Relaxed structures: Fd-3m Si(100) on P4/nmm BiOF(001)

1 cell of Si(100) on 1 of BiOF(001), with [01-1] along [100]; the film is strained by −2.9% and −2.9% in the plane and +2.6% along its normal. The learned potential PET-MAD placed the film on the substrate, for up to three pairs of terminations. DFT then relaxed up to 6 Å on each side of the interface, with the rest of the substrate held and the rest of the film rigid, and the same atoms of each slab alone.

The strained slab of Fd-3m Si(100) alone (H2Si17), relaxed in r2SCAN+rVV10:
19
Lattice="3.7289 0 0 0 3.7289 0 0 0 38.4" pbc="T T F"
Si 3.72 2.484 7.564
Si 1.855 1.791 8.79
Si 1.855 3.667 10.213
Si 3.72 3.661 11.615
Si 3.72 1.796 13.014
Si 1.855 1.796 14.407
Si 1.855 3.661 15.8
Si 3.72 3.661 17.192
Si 3.72 1.796 18.585
Si 1.855 1.796 19.978
Si 1.855 3.661 21.371
Si 3.72 3.661 22.764
Si 3.72 1.796 24.156
Si 1.855 1.797 25.544
Si 1.887 3.662 26.933
Si 0.025 3.666 28.32
Si 3.419 1.801 29.645
H 1.945 1.803 29.826
H 0.197 1.799 31.039
